Relaxed crystal structures

AuIn2 (Fm-3m), relaxed in PBE:
{"group": "Fm-3m", "cell": {"a": 6.689}, "sites": [["Au", "4a", 0, 0, 0], ["In", "8c", 0.25, 0.25, 0.25]]}

LaH2 (Fm-3m), relaxed in PBE:
{"group": "Fm-3m", "cell": {"a": 5.661}, "sites": [["La", "4a", 0, 0, 0], ["H", "8c", 0.25, 0.25, 0.25]]}

Sr2Ir (Fm-3m), relaxed in PBE:
{"group": "Fm-3m", "cell": {"a": 7.267}, "sites": [["Ir", "4a", 0, 0, 0], ["Sr", "8c", 0.25, 0.25, 0.25]]}

Ba2Ir (Fm-3m), relaxed in PBE:
{"group": "Fm-3m", "cell": {"a": 7.498}, "sites": [["Ir", "4a", 0, 0, 0], ["Ba", "8c", 0.25, 0.25, 0.25]]}

Ba2Pt (Fm-3m), relaxed in PBE:
{"group": "Fm-3m", "cell": {"a": 7.708}, "sites": [["Pt", "4a", 0, 0, 0], ["Ba", "8c", 0.25, 0.25, 0.25]]}

Ba2Rh (Fm-3m), relaxed in PBE:
{"group": "Fm-3m", "cell": {"a": 7.565}, "sites": [["Rh", "4a", 0, 0, 0], ["Ba", "8c", 0.25, 0.25, 0.25]]}

Ba2Ru (Fm-3m), relaxed in PBE:
{"group": "Fm-3m", "cell": {"a": 7.486}, "sites": [["Ru", "4a", 0, 0, 0], ["Ba", "8c", 0.25, 0.25, 0.25]]}

Ba2Rh (R-3m), relaxed in PBE:
{"group": "R-3m", "cell": {"a": 4.55, "c": 21.507}, "sites": [["Rh", "3a", 0, 0, 0], ["Ba", "6c", 0, 0, 0.2591]]}

NbH2 (Fm-3m), relaxed in PBE:
{"group": "Fm-3m", "cell": {"a": 4.559}, "sites": [["Nb", "4a", 0, 0, 0], ["H", "8c", 0.25, 0.25, 0.25]]}
